Relaxed structures from a DFT study of interstitial H in amorphous In-Zn oxide (In:Zn = 1:1)

They can include metastable forms and reference structures, such as a clean host or a free molecule. Learned potentials proposed many of the starting structures, and made any amorphous part.

A periodic cell (HIn36O90Zn36, charge -1), relaxed in r2SCAN:
163
Lattice="12.8149 0 0 0 12.8149 0 0 0 12.8149" pbc="T T T"
O 1.837 2.131 0.012
O 11.182 11.838 0.365
O 1.214 11.73 0.52
O 3.085 9.307 0.598
In 9.663 10.403 0.643
In 5.225 12.648 0.594
O 6.495 1.53 0.772
Zn 4.934 8.982 0.886
O 8.884 3.686 1.094
Zn 7.616 5.132 1.249
In 4.646 5.516 1.277
O 0.609 6.395 1.334
O 5.587 10.766 1.346
Zn 11.813 1.949 1.354
O 3.868 3.491 1.462
O 11.598 3.862 1.485
O 8.309 6.909 1.47
In 10.454 7.138 1.539
Zn 12.605 12.325 1.627
In 8.368 0.828 1.667
O 5.567 7.437 1.811
Zn 2.162 10.518 1.78
O 10.66 9.094 1.974
O 8.633 11.645 2.038
In 2.314 2.022 2.11
O 4.139 0.882 2.333
O 0.399 1.201 2.426
O 10.197 1.432 2.498
In 5.553 2.525 2.465
O 6.215 4.576 2.482
Zn 1.633 7.308 2.705
Zn 6.948 10.936 2.684
In 9.87 3.551 2.946
In 12.709 4.955 2.865
O 3.369 6.234 2.929
Zn 7.291 7.799 2.857
O 1.139 9.122 3.001
O 10.719 5.879 3.113
O 12.049 11.502 3.23
O 1.531 3.58 3.302
Zn 12.029 9.551 3.329
O 7.25 1.564 3.374
O 2.55 11.523 3.47
Zn 4.659 7.499 3.615
O 7.523 9.446 3.792
Zn 10.546 12.72 3.752
Zn 4.087 12.627 4.041
O 11.561 3.497 4.161
O 0.899 6.138 4.295
O 5.954 11.798 4.288
Zn 0.195 2.218 4.389
O 8.538 4.434 4.392
In 2.819 4.791 4.379
Zn 2.39 9.735 4.419
O 4.652 3.634 4.533
In 6.418 4.857 4.51
O 6.395 6.954 4.452
O 4.135 9.035 4.514
In 0.728 12.187 4.572
Zn 9.764 6.099 4.725
O 1.756 1.167 4.848
O 11.829 0.606 5.116
O 11.19 9.658 5.101
O 9.186 12.205 5.106
In 7.311 0.441 5.18
In 9.164 9.858 5.153
In 5.757 9.972 5.392
O 9.191 7.652 5.682
O 4.359 0.816 5.795
O 1.201 10.499 5.776
Zn 5.066 2.61 6.147
Zn 11.291 3.572 6.074
O 7.091 2.315 6.213
O 2.823 5.665 6.282
O 0.319 3.824 6.419
O 10.243 5.195 6.444
In 0.623 5.92 6.388
In 7.205 7.356 6.449
In 8.501 3.863 6.528
O 7.545 9.737 6.505
Zn 2.495 1.061 6.576
O 6.716 5.187 6.56
Zn 12.435 9.546 6.561
In 10.644 0.253 6.801
O 10.097 2.33 7.024
O 4.584 10.664 7.021
O 12.355 7.583 7.105
Zn 3.684 7.227 7.245
O 5.421 8.057 7.232
Zn 2.589 10.518 7.239
O 6.951 12.692 7.248
Zn 4.943 12.504 7.277
In 10.327 7.02 7.567
Zn 0.3 2.46 7.842
O 2.474 8.65 7.753
O 9.879 11.384 7.767
O 12.394 0.669 7.926
O 2.288 2.694 7.863
Zn 7.952 11.172 7.864
O 2.427 12.383 7.85
O 5.125 3.041 8.058
Zn 2.617 4.634 8.103
Zn 5.612 4.962 8.18
O 8.225 6.829 8.199
O 12.743 10.116 8.447
In 6.91 1.792 8.464
O 1.043 5.779 8.523
Zn 5.315 9.537 8.471
O 8.248 3.676 8.593
O 3.956 5.912 8.751
O 5.012 0.533 9.04
In 0.964 8.021 8.975
O 10.132 8.642 8.962
In 0.734 12.2 9.118
In 10.009 2.618 9.249
O 8.784 0.918 9.335
In 3.513 1.909 9.33
Zn 8.193 8.392 9.328
O 7.19 9.991 9.326
O 12.049 3.142 9.423
O 10.564 5.875 9.425
In 10.864 10.537 9.38
Zn 12.379 5.197 9.635
In 8.383 5.412 9.843
O 6.222 5.461 9.996
O 4.624 10.163 10.209
O 1.67 1.068 10.294
Zn 4.789 12.126 10.417
O 11.762 12.101 10.499
O 6.663 2.223 10.637
O 12.719 7.373 10.628
O 3.726 3.42 10.689
In 4.417 6.629 10.713
O 1.44 10.904 10.669
O 2.56 7.766 10.768
Zn 7.774 0.401 10.883
Zn 5.584 3.846 10.896
O 8.488 7.233 10.949
In 10.639 7.605 10.865
In 0.511 2.591 11.139
O 9.366 3.817 11.06
In 2.942 9.759 11.416
In 6.538 9.994 11.355
O 0.223 4.659 11.515
O 10.668 9.674 11.479
O 6.462 12.062 11.571
Zn 10.724 0.364 11.784
O 5.647 8.055 11.858
In 12.609 10.574 12.028
O 3.763 12.281 12.028
Zn 2.016 0.194 12.096
In 1.217 6.568 12.146
O 11.608 2.075 12.209
In 7.809 2.869 12.271
O 8.937 0.951 12.383
In 10.954 4.269 12.379
O 3.345 5.679 12.396
Zn 3.124 3.598 12.463
O 10.748 6.328 12.539
O 6.346 4.564 12.634
Zn 7.501 7.563 12.577
H 0.417 9.043 12.743
O 7.954 9.48 12.764

A periodic cell (HIn36O90Zn36, charge -1), relaxed in HSE06:
163
Lattice="12.8149 0 0 0 12.8149 0 0 0 12.8149" pbc="T T T"
O 1.788 2.196 0.02
O 11.195 11.824 0.375
O 3.123 9.416 0.513
O 1.228 11.767 0.518
In 9.667 10.4 0.635
In 5.248 12.697 0.572
O 6.535 1.544 0.793
Zn 4.938 9.005 0.857
O 8.906 3.702 1.1
Zn 7.601 5.115 1.25
In 4.62 5.516 1.315
O 0.674 6.346 1.315
O 5.578 10.816 1.315
Zn 11.811 1.971 1.365
O 3.883 3.49 1.467
O 11.598 3.882 1.485
O 8.277 6.906 1.459
In 10.4 7.131 1.545
Zn 12.623 12.328 1.643
In 8.376 0.826 1.679
O 5.524 7.454 1.81
Zn 2.162 10.528 1.758
O 10.665 9.08 1.941
O 8.621 11.644 2.003
In 2.315 2.042 2.084
O 4.133 0.913 2.345
O 0.405 1.218 2.419
O 10.19 1.436 2.511
In 5.564 2.524 2.46
O 6.199 4.578 2.489
Zn 1.623 7.285 2.711
Zn 6.934 10.948 2.676
Zn 7.255 7.799 2.846
In 9.879 3.554 2.947
In 12.717 4.946 2.861
O 3.372 6.226 2.968
O 1.148 9.111 2.974
O 10.726 5.894 3.112
O 12.066 11.504 3.242
O 1.548 3.576 3.314
Zn 12.023 9.553 3.313
O 7.234 1.543 3.381
O 2.54 11.523 3.468
Zn 4.659 7.502 3.639
O 7.53 9.449 3.764
Zn 10.551 12.719 3.773
Zn 4.074 12.647 4.036
O 11.568 3.493 4.151
O 0.882 6.119 4.297
O 5.95 11.798 4.297
Zn 0.197 2.194 4.372
O 8.54 4.415 4.388
In 2.825 4.78 4.395
Zn 2.39 9.74 4.392
In 6.428 4.857 4.51
O 6.397 6.944 4.455
O 4.143 9.047 4.525
O 4.663 3.662 4.563
In 0.727 12.169 4.598
Zn 9.763 6.083 4.731
O 1.731 1.135 4.886
O 11.822 0.582 5.137
O 11.164 9.638 5.089
In 9.144 9.836 5.129
O 9.175 12.188 5.108
In 7.315 0.431 5.183
In 5.745 9.994 5.401
O 9.174 7.638 5.686
O 4.347 0.821 5.8
O 1.198 10.469 5.771
Zn 11.279 3.559 6.064
O 7.108 2.297 6.22
Zn 5.083 2.6 6.155
O 2.797 5.66 6.286
O 0.297 3.807 6.446
O 10.233 5.184 6.446
In 0.613 5.883 6.381
In 8.496 3.852 6.531
In 7.193 7.35 6.455
Zn 12.422 9.53 6.548
O 7.534 9.732 6.479
Zn 2.499 1.061 6.604
O 6.734 5.184 6.551
In 10.644 0.253 6.82
O 10.09 2.321 7.024
O 4.574 10.659 7.03
O 12.345 7.552 7.089
O 6.944 12.68 7.241
Zn 3.676 7.218 7.288
O 5.421 8.042 7.253
Zn 2.569 10.498 7.255
Zn 4.934 12.503 7.276
In 10.308 7.01 7.563
O 2.468 8.638 7.823
Zn 7.956 11.162 7.846
O 9.883 11.4 7.8
O 12.385 0.655 7.935
Zn 0.304 2.446 7.876
O 2.301 2.676 7.901
O 2.4 12.359 7.856
O 5.151 3.035 8.065
Zn 2.62 4.622 8.113
Zn 5.632 4.944 8.185
O 8.222 6.83 8.196
In 6.902 1.778 8.463
O 1.02 5.757 8.514
Zn 5.315 9.547 8.478
O 12.746 10.095 8.455
O 8.257 3.689 8.591
O 3.969 5.888 8.76
In 0.898 7.965 8.923
O 4.996 0.539 9.026
O 10.146 8.635 8.956
In 0.731 12.211 9.126
In 9.985 2.618 9.244
O 8.772 0.93 9.329
Zn 8.214 8.388 9.332
O 7.173 9.968 9.319
In 3.505 1.89 9.392
O 12.015 3.123 9.434
O 10.564 5.891 9.418
In 10.879 10.523 9.38
Zn 12.351 5.157 9.614
In 8.391 5.416 9.838
O 6.236 5.451 10.007
O 4.594 10.184 10.246
O 1.618 1.104 10.285
Zn 4.789 12.133 10.434
O 11.773 12.082 10.507
O 6.703 2.215 10.639
O 12.733 7.391 10.637
O 3.74 3.446 10.675
In 4.441 6.568 10.729
O 1.506 10.994 10.707
O 2.565 7.659 10.77
Zn 7.769 0.415 10.895
Zn 5.61 3.813 10.895
O 8.515 7.222 10.944
In 10.657 7.606 10.867
O 9.373 3.83 11.062
In 0.475 2.595 11.161
In 2.875 9.63 11.319
In 6.536 9.99 11.342
O 0.188 4.659 11.498
O 10.69 9.672 11.466
O 6.472 12.035 11.56
Zn 10.733 0.36 11.806
O 5.654 8.054 11.832
O 3.877 0.068 11.934
In 12.62 10.607 12.018
Zn 2.014 0.196 12.074
In 1.214 6.506 12.126
O 11.587 2.084 12.224
In 7.836 2.87 12.277
O 8.94 0.951 12.391
In 10.935 4.285 12.392
O 3.384 5.661 12.412
Zn 3.154 3.566 12.457
O 6.38 4.525 12.626
O 10.759 6.343 12.553
Zn 7.509 7.572 12.551
H 0.475 9.092 12.693
O 7.969 9.487 12.73

A periodic cell (HIn36O90Zn36, charge +1), relaxed in r2SCAN:
163
Lattice="12.8149 0 0 0 12.8149 0 0 0 12.8149" pbc="T T T"
O 1.862 2.112 0.008
O 11.19 11.942 0.312
O 1.182 11.576 0.384
In 5.222 12.658 0.581
O 3.076 9.267 0.689
In 9.738 10.453 0.682
O 6.468 1.551 0.759
Zn 4.954 8.988 0.952
O 8.809 3.635 1.159
Zn 11.773 1.976 1.338
Zn 7.621 5.145 1.28
In 4.665 5.535 1.309
O 0.639 6.393 1.32
O 5.689 10.766 1.26
O 3.859 3.511 1.491
O 11.567 3.898 1.488
O 8.322 6.927 1.511
In 10.465 7.125 1.552
Zn 12.645 12.327 1.572
In 8.367 0.912 1.654
Zn 2.146 10.488 1.823
O 5.582 7.449 1.87
O 10.765 9.088 1.897
In 2.318 2.047 2.135
O 8.723 11.723 2.07
O 4.125 0.875 2.287
O 0.404 1.196 2.34
O 10.204 1.461 2.5
In 5.551 2.541 2.465
O 6.208 4.598 2.507
Zn 7.023 10.973 2.64
Zn 1.654 7.306 2.691
In 12.708 4.975 2.882
O 3.375 6.248 2.935
Zn 7.302 7.802 2.914
In 9.873 3.575 2.976
O 1.123 9.107 3.001
O 12.046 11.479 3.141
O 10.735 5.905 3.157
O 1.505 3.582 3.308
Zn 12.018 9.534 3.343
O 7.238 1.596 3.375
O 2.539 11.507 3.448
Zn 4.66 7.497 3.658
Zn 10.481 12.643 3.66
O 7.532 9.49 3.793
Zn 4.071 12.631 3.998
O 11.591 3.512 4.189
O 5.952 11.832 4.206
Zn 0.113 2.12 4.283
O 0.935 6.16 4.318
O 8.531 4.465 4.412
In 2.808 4.801 4.355
Zn 2.393 9.711 4.406
O 4.632 3.633 4.529
In 6.402 4.872 4.541
O 6.392 6.981 4.51
In 0.675 12.135 4.547
O 4.128 9.006 4.605
O 1.713 1.124 4.786
Zn 9.748 6.142 4.753
O 11.779 0.562 5.023
O 11.173 9.717 5.091
O 9.145 12.216 5.089
In 7.285 0.468 5.165
In 9.145 9.868 5.229
In 5.784 10.035 5.306
O 9.169 7.681 5.725
O 4.348 0.773 5.77
O 1.203 10.477 5.752
Zn 5.032 2.582 6.124
Zn 11.369 3.683 6.093
O 7.071 2.334 6.235
O 2.877 5.652 6.293
In 0.673 6.154 6.423
Zn 2.463 0.898 6.501
In 8.51 3.88 6.531
O 10.234 5.219 6.462
In 7.175 7.364 6.518
Zn 12.436 9.54 6.534
O 7.469 9.706 6.532
O 0.391 3.978 6.55
O 6.681 5.192 6.596
In 10.581 0.263 6.712
O 10.155 2.374 7.012
O 4.637 10.595 7.017
O 12.293 7.645 7.125
Zn 2.648 10.447 7.166
O 6.92 12.699 7.224
Zn 3.656 7.24 7.295
Zn 4.924 12.462 7.274
O 5.435 7.865 7.538
Zn 2.228 4.291 7.599
In 10.327 7.034 7.602
O 2.365 8.61 7.713
O 9.816 11.373 7.681
O 12.376 0.573 7.802
Zn 0.176 2.368 7.787
O 2.194 2.414 7.803
O 2.463 12.273 7.84
Zn 7.891 11.184 7.872
O 5.027 3.069 8.03
Zn 5.518 4.97 8.181
O 8.261 6.839 8.241
In 6.885 1.819 8.444
O 12.684 10.206 8.392
Zn 5.383 9.521 8.504
O 8.243 3.698 8.595
O 1.214 5.723 8.559
O 3.791 5.996 8.947
O 5.006 0.545 9.019
H 2.801 5.881 9.037
O 10.142 8.664 9.035
In 0.738 12.178 9.034
In 9.997 2.638 9.237
O 8.771 0.933 9.312
In 3.511 1.922 9.304
In 1.07 8.481 9.288
In 10.801 10.588 9.303
O 12.065 3.102 9.404
Zn 8.202 8.396 9.392
O 7.236 10.02 9.376
Zn 12.473 5.181 9.549
O 10.669 5.894 9.45
In 8.37 5.423 9.857
O 6.16 5.509 9.96
O 4.668 10.179 10.23
O 1.663 0.953 10.315
Zn 4.792 12.135 10.388
O 11.732 12.169 10.409
O 1.348 10.47 10.523
O 6.652 2.282 10.609
O 3.708 3.367 10.712
In 4.527 6.748 10.832
O 0.014 7.539 10.79
Zn 7.747 0.465 10.865
Zn 5.549 3.888 10.893
In 10.712 7.593 10.876
O 2.673 7.858 10.874
O 8.531 7.218 10.978
In 0.544 2.569 11.101
O 9.376 3.847 11.063
In 6.583 10.072 11.413
O 0.274 4.653 11.465
O 10.826 9.665 11.541
In 3.054 9.88 11.547
O 6.427 12.139 11.564
Zn 10.681 0.46 11.735
O 5.732 8.133 11.947
In 12.546 10.773 11.866
O 3.716 12.118 12.032
In 1.319 6.49 12.143
Zn 2.078 0.259 12.173
O 11.634 2.113 12.185
In 7.793 2.923 12.259
In 11.016 4.293 12.335
O 8.914 1.003 12.361
O 3.399 5.677 12.405
Zn 3.172 3.586 12.488
O 10.771 6.331 12.549
O 6.346 4.619 12.622
Zn 7.596 7.621 12.615
O 8.084 9.536 12.715

A periodic cell (HIn36O90Zn36, charge +1), relaxed in HSE06:
163
Lattice="12.8149 0 0 0 12.8149 0 0 0 12.8149" pbc="T T T"
O 11.179 11.927 0.311
O 1.166 11.591 0.382
In 5.232 12.641 0.574
O 3.097 9.302 0.683
In 9.722 10.469 0.702
O 6.458 1.519 0.754
Zn 4.97 9.002 0.954
Zn 11.742 2.007 1.339
O 8.708 3.54 1.251
Zn 7.593 5.114 1.299
In 4.631 5.542 1.343
O 0.687 6.345 1.303
O 5.702 10.777 1.276
O 3.857 3.515 1.487
O 11.51 3.93 1.469
O 8.302 6.903 1.494
In 10.425 7.122 1.545
Zn 12.636 12.338 1.578
In 8.359 0.946 1.666
Zn 2.13 10.491 1.816
O 5.557 7.444 1.872
O 10.739 9.08 1.882
In 2.311 2.058 2.113
O 8.703 11.749 2.054
O 4.107 0.891 2.282
O 0.393 1.222 2.31
In 5.552 2.532 2.428
O 10.197 1.46 2.519
O 6.164 4.592 2.518
Zn 1.629 7.288 2.701
Zn 7.022 10.993 2.67
In 12.697 4.962 2.864
Zn 7.279 7.789 2.906
In 9.862 3.569 2.985
O 3.37 6.25 2.963
O 1.112 9.098 2.99
O 10.74 5.929 3.149
O 12.052 11.488 3.148
O 1.506 3.579 3.294
Zn 11.998 9.541 3.334
O 7.193 1.573 3.38
O 2.528 11.507 3.448
Zn 4.663 7.494 3.679
Zn 10.477 12.65 3.687
O 7.538 9.479 3.778
Zn 4.061 12.647 3.995
O 11.588 3.508 4.165
O 5.948 11.831 4.238
Zn 0.105 2.097 4.259
O 0.916 6.128 4.305
O 8.522 4.449 4.413
In 2.796 4.795 4.351
Zn 2.391 9.715 4.385
In 6.398 4.858 4.544
O 6.394 6.957 4.508
O 4.619 3.664 4.566
O 4.135 9.021 4.6
In 0.668 12.118 4.563
O 1.691 1.097 4.795
Zn 9.748 6.127 4.752
O 11.778 0.546 5.045
O 11.146 9.728 5.088
O 9.136 12.223 5.112
In 7.286 0.467 5.176
In 9.128 9.835 5.203
In 5.772 10.042 5.322
O 9.147 7.667 5.718
O 1.198 10.46 5.745
O 4.333 0.782 5.781
Zn 5.042 2.58 6.131
Zn 11.352 3.678 6.072
O 7.084 2.328 6.25
O 2.852 5.658 6.277
In 0.66 6.127 6.41
Zn 2.454 0.901 6.51
In 8.502 3.879 6.539
O 10.213 5.205 6.459
In 7.172 7.348 6.512
Zn 12.435 9.512 6.527
O 7.47 9.713 6.509
O 0.367 3.966 6.554
O 6.691 5.186 6.592
In 10.583 0.267 6.731
O 10.152 2.372 7.017
O 12.248 7.605 7.025
O 4.633 10.606 7.022
Zn 2.637 10.448 7.17
O 6.918 12.708 7.235
Zn 3.641 7.241 7.306
Zn 4.927 12.473 7.276
O 5.431 7.871 7.498
Zn 2.219 4.291 7.584
In 10.32 7.018 7.593
O 9.829 11.41 7.738
O 12.371 0.579 7.815
Zn 0.172 2.374 7.809
O 2.2 2.42 7.814
O 2.365 8.618 7.753
O 2.433 12.265 7.842
Zn 7.908 11.185 7.854
O 5.05 3.069 8.042
Zn 5.539 4.969 8.194
O 8.264 6.837 8.234
O 12.7 10.193 8.401
In 6.895 1.817 8.451
O 1.223 5.712 8.534
Zn 5.391 9.519 8.49
O 8.258 3.72 8.605
O 4.989 0.553 9.027
H 2.815 5.886 9.037
O 3.798 6.01 8.96
O 10.168 8.654 9.015
In 0.729 12.189 9.033
In 9.993 2.657 9.233
O 8.772 0.969 9.325
In 3.524 1.944 9.3
In 1.111 8.528 9.344
In 10.829 10.572 9.31
O 12.051 3.103 9.422
O 10.681 5.9 9.443
Zn 8.237 8.397 9.382
O 7.238 10.002 9.358
Zn 12.492 5.195 9.54
In 8.38 5.436 9.858
O 6.168 5.523 9.973
O 4.675 10.174 10.233
O 1.661 0.962 10.311
Zn 4.802 12.13 10.389
O 11.752 12.166 10.414
O 1.359 10.461 10.549
O 6.681 2.287 10.609
O 3.733 3.361 10.714
In 4.537 6.751 10.845
O 0.044 7.493 10.761
Zn 7.746 0.485 10.886
Zn 5.573 3.884 10.9
In 10.741 7.594 10.858
O 2.691 7.862 10.907
O 8.565 7.217 10.969
In 0.541 2.555 11.099
O 9.398 3.877 11.086
In 6.6 10.068 11.384
O 0.302 4.642 11.458
O 10.873 9.658 11.498
In 3.077 9.89 11.553
O 6.437 12.12 11.553
Zn 10.689 0.466 11.749
O 5.747 8.144 11.937
In 12.548 10.791 11.869
O 3.727 12.128 12.037
In 1.341 6.485 12.139
Zn 2.087 0.262 12.164
O 11.643 2.125 12.184
In 7.825 2.933 12.253
In 11.075 4.33 12.294
O 8.92 1.018 12.373
O 3.426 5.683 12.409
Zn 3.179 3.589 12.48
O 10.804 6.356 12.549
O 6.382 4.587 12.616
Zn 7.614 7.632 12.594
O 8.113 9.549 12.67
O 1.869 2.119 12.811

A periodic cell (HIn36O90Zn36, charge +1), relaxed in r2SCAN:
163
Lattice="12.8149 0 0 0 12.8149 0 0 0 12.8149" pbc="T T T"
O 1.847 2.135 0.028
O 11.171 11.939 0.346
O 1.174 11.61 0.401
In 5.214 12.67 0.619
O 3.044 9.247 0.68
In 9.716 10.45 0.695
O 6.467 1.568 0.777
Zn 4.933 8.969 0.926
O 8.873 3.732 1.101
Zn 7.607 5.176 1.272
In 4.657 5.551 1.282
O 0.649 6.398 1.313
O 5.636 10.755 1.269
Zn 11.812 2.021 1.402
O 3.842 3.537 1.501
O 11.605 3.937 1.502
O 8.314 6.955 1.498
In 10.453 7.146 1.536
Zn 12.634 12.367 1.584
In 8.358 0.894 1.669
Zn 2.148 10.51 1.807
O 5.582 7.453 1.86
O 10.753 9.105 1.912
O 8.667 11.707 2.053
In 2.309 2.092 2.17
O 4.121 0.909 2.306
O 0.426 1.205 2.384
O 10.191 1.485 2.498
In 5.548 2.568 2.478
O 6.207 4.62 2.506
Zn 6.975 10.973 2.638
Zn 1.672 7.334 2.654
In 12.697 5.031 2.932
O 3.378 6.26 2.918
Zn 7.294 7.817 2.909
In 9.86 3.604 2.958
O 1.11 9.13 2.978
O 10.737 5.96 3.161
O 12.051 11.527 3.162
Zn 12.011 9.58 3.339
O 7.242 1.616 3.377
O 1.495 3.633 3.357
O 2.537 11.536 3.434
Zn 4.649 7.514 3.651
Zn 10.522 12.72 3.7
O 7.503 9.504 3.795
Zn 4.045 12.682 4.027
O 11.556 3.549 4.17
O 5.929 11.855 4.212
O 0.968 6.244 4.348
Zn 0.185 2.244 4.431
O 8.521 4.486 4.403
In 2.819 4.845 4.388
Zn 2.378 9.745 4.368
O 4.638 3.652 4.536
In 6.396 4.909 4.537
O 6.377 7.017 4.521
In 0.698 12.209 4.534
O 4.111 9.036 4.578
O 1.778 1.158 4.802
Zn 9.742 6.152 4.76
O 11.816 0.631 5.06
O 11.138 9.805 5.069
O 9.152 12.253 5.087
In 7.277 0.481 5.166
In 9.117 9.895 5.211
In 5.761 10.054 5.303
O 9.169 7.709 5.715
O 1.176 10.5 5.728
O 4.352 0.8 5.801
Zn 5.042 2.613 6.139
Zn 11.231 3.656 6.069
O 7.063 2.333 6.232
O 2.957 5.742 6.274
O 0.278 3.459 6.39
In 1.012 6.725 6.413
In 8.467 3.888 6.538
O 10.191 5.219 6.478
In 7.188 7.394 6.524
O 7.448 9.738 6.528
Zn 12.342 9.675 6.542
Zn 2.488 1.033 6.551
O 6.693 5.22 6.592
In 10.58 0.26 6.714
O 10.079 2.334 7.022
H 0.512 4.247 6.97
O 4.579 10.576 7.022
O 12.233 7.785 7.09
Zn 2.611 10.438 7.088
O 6.891 12.685 7.216
Zn 4.886 12.452 7.286
Zn 3.772 7.21 7.433
O 2.216 8.43 7.54
In 10.345 7.046 7.59
O 5.496 7.921 7.621
O 9.836 11.353 7.675
O 2.454 12.293 7.813
O 12.349 0.48 7.855
Zn 0.251 2.221 7.903
O 2.244 2.6 7.871
Zn 7.913 11.212 7.877
Zn 2.61 4.569 8.012
O 5.079 3.055 8.054
O 0.823 5.372 8.053
Zn 5.579 4.979 8.2
O 8.277 6.868 8.239
In 6.881 1.8 8.449
O 12.71 10.24 8.414
Zn 5.447 9.601 8.517
O 8.226 3.69 8.605
O 3.848 5.81 8.849
O 5.005 0.532 9.03
O 10.164 8.682 9.054
In 0.773 12.169 9.076
In 9.965 2.6 9.236
O 8.743 0.891 9.318
In 3.531 1.926 9.319
In 1.081 8.591 9.313
In 10.805 10.611 9.329
O 12.031 3.026 9.416
O 10.629 5.898 9.441
Zn 8.22 8.408 9.408
O 7.275 10.053 9.396
Zn 12.397 5.121 9.493
In 8.401 5.43 9.849
O 6.218 5.502 10
O 4.679 10.231 10.223
O 1.666 0.958 10.33
Zn 4.8 12.179 10.441
O 11.731 12.169 10.456
O 6.657 2.265 10.63
O 1.361 10.473 10.555
O 3.736 3.353 10.741
In 4.479 6.689 10.716
O 0.045 7.438 10.678
O 2.697 7.901 10.751
Zn 7.737 0.463 10.893
Zn 5.572 3.885 10.894
In 10.733 7.585 10.867
O 8.552 7.223 10.99
In 0.519 2.561 11.122
O 9.376 3.831 11.055
O 0.257 4.647 11.396
In 6.571 10.073 11.421
In 3.095 9.872 11.546
O 10.873 9.634 11.572
O 6.426 12.14 11.615
Zn 10.68 0.472 11.783
O 5.688 8.123 11.906
In 12.545 10.792 11.911
In 1.288 6.449 12.121
O 3.709 12.127 12.066
Zn 2.086 0.288 12.204
O 11.633 2.116 12.242
In 7.79 2.93 12.275
O 8.909 1.015 12.381
In 10.972 4.283 12.37
O 3.364 5.699 12.371
Zn 3.165 3.594 12.496
O 10.829 6.34 12.548
Zn 7.555 7.617 12.59
O 6.316 4.61 12.651
O 8.073 9.529 12.709

A periodic cell (HIn36O90Zn36, charge +1), relaxed in HSE06:
163
Lattice="12.8149 0 0 0 12.8149 0 0 0 12.8149" pbc="T T T"
O 1.854 2.138 0.017
O 11.16 11.919 0.343
O 1.159 11.623 0.396
In 5.224 12.655 0.613
O 3.067 9.281 0.663
In 9.692 10.477 0.729
O 6.453 1.538 0.774
Zn 4.951 8.984 0.924
O 8.742 3.616 1.216
Zn 7.578 5.147 1.304
In 4.632 5.554 1.305
O 0.69 6.351 1.292
O 5.651 10.769 1.287
Zn 11.777 2.056 1.41
O 3.836 3.542 1.5
O 11.529 3.973 1.487
O 8.298 6.931 1.481
In 10.419 7.144 1.526
Zn 12.628 12.379 1.588
In 8.35 0.937 1.683
Zn 2.134 10.511 1.794
O 5.56 7.45 1.859
O 10.736 9.1 1.884
O 8.644 11.743 2.048
In 2.3 2.102 2.153
O 4.102 0.927 2.304
O 0.413 1.236 2.356
In 5.546 2.56 2.445
O 10.183 1.48 2.523
O 6.159 4.614 2.526
Zn 1.649 7.314 2.658
Zn 6.97 10.998 2.675
In 12.681 5.022 2.918
O 3.374 6.262 2.937
Zn 7.271 7.805 2.901
In 9.843 3.589 2.978
O 1.103 9.121 2.964
O 10.754 6.002 3.159
O 12.057 11.537 3.165
O 1.492 3.633 3.347
Zn 11.993 9.588 3.325
O 7.195 1.596 3.386
O 2.527 11.536 3.429
Zn 4.651 7.511 3.667
Zn 10.518 12.723 3.73
O 7.511 9.494 3.78
Zn 4.032 12.699 4.026
O 11.551 3.552 4.152
O 5.924 11.853 4.25
O 0.954 6.218 4.338
Zn 2.377 9.749 4.345
Zn 0.185 2.23 4.422
O 8.513 4.475 4.41
In 2.808 4.844 4.384
In 6.388 4.895 4.546
O 6.379 6.994 4.519
In 0.693 12.193 4.544
O 4.621 3.685 4.579
O 4.117 9.046 4.579
O 1.764 1.129 4.806
Zn 9.751 6.136 4.761
O 11.818 0.615 5.082
O 11.11 9.821 5.059
O 9.144 12.264 5.117
In 7.279 0.482 5.182
In 9.101 9.861 5.188
In 5.748 10.058 5.322
O 9.15 7.693 5.71
O 1.174 10.488 5.718
O 4.338 0.809 5.815
Zn 5.051 2.61 6.148
Zn 11.219 3.636 6.058
O 7.076 2.33 6.25
O 2.932 5.757 6.261
O 0.261 3.419 6.387
In 0.997 6.711 6.402
O 10.182 5.202 6.476
In 7.187 7.377 6.518
O 7.451 9.746 6.507
Zn 12.342 9.652 6.527
Zn 2.478 1.027 6.559
In 8.461 3.892 6.552
O 6.7 5.214 6.593
In 10.586 0.263 6.735
H 0.509 4.213 6.934
O 10.073 2.33 7.033
O 12.189 7.75 6.979
O 4.572 10.586 7.029
Zn 2.598 10.435 7.094
O 6.89 12.695 7.232
Zn 4.889 12.462 7.292
Zn 3.761 7.215 7.43
In 10.338 7.03 7.578
O 5.492 7.932 7.572
O 2.193 8.422 7.561
O 9.853 11.389 7.737
O 2.429 12.281 7.817
O 12.352 0.482 7.868
Zn 0.248 2.225 7.931
O 2.25 2.607 7.88
Zn 7.932 11.215 7.86
Zn 2.607 4.59 8
O 0.809 5.351 8.017
O 5.103 3.057 8.069
Zn 5.591 4.981 8.216
O 8.28 6.862 8.231
O 12.728 10.216 8.42
In 6.888 1.801 8.459
Zn 5.458 9.598 8.503
O 8.244 3.715 8.619
O 3.858 5.822 8.851
O 4.989 0.545 9.041
O 10.192 8.666 9.025
In 0.766 12.168 9.076
In 9.959 2.62 9.237
O 8.738 0.932 9.334
In 3.545 1.952 9.314
In 1.116 8.607 9.349
In 10.838 10.587 9.339
O 12.017 3.027 9.438
O 10.639 5.9 9.434
Zn 8.258 8.409 9.395
O 7.28 10.036 9.379
Zn 12.412 5.127 9.48
In 8.41 5.446 9.853
O 6.224 5.518 10.017
O 4.69 10.226 10.223
O 1.665 0.964 10.322
Zn 4.812 12.173 10.441
O 11.753 12.168 10.46
O 6.683 2.28 10.638
O 0.081 7.388 10.645
O 1.374 10.467 10.569
O 3.753 3.353 10.743
In 4.491 6.692 10.724
In 10.765 7.584 10.845
O 2.721 7.906 10.766
Zn 7.737 0.486 10.918
Zn 5.588 3.887 10.908
O 8.587 7.226 10.979
In 0.52 2.54 11.122
O 9.395 3.866 11.091
O 0.281 4.631 11.391
In 6.594 10.072 11.392
O 10.931 9.628 11.497
In 3.116 9.881 11.54
O 6.437 12.123 11.605
Zn 10.689 0.477 11.799
O 5.709 8.14 11.895
In 12.549 10.807 11.91
In 1.312 6.441 12.114
O 3.722 12.138 12.069
Zn 2.096 0.288 12.194
O 11.645 2.128 12.243
In 7.814 2.943 12.274
In 11.05 4.321 12.318
O 8.915 1.03 12.396
O 3.383 5.708 12.369
Zn 3.172 3.593 12.492
O 10.856 6.366 12.544
Zn 7.577 7.63 12.569
O 6.327 4.593 12.66
O 8.111 9.546 12.665
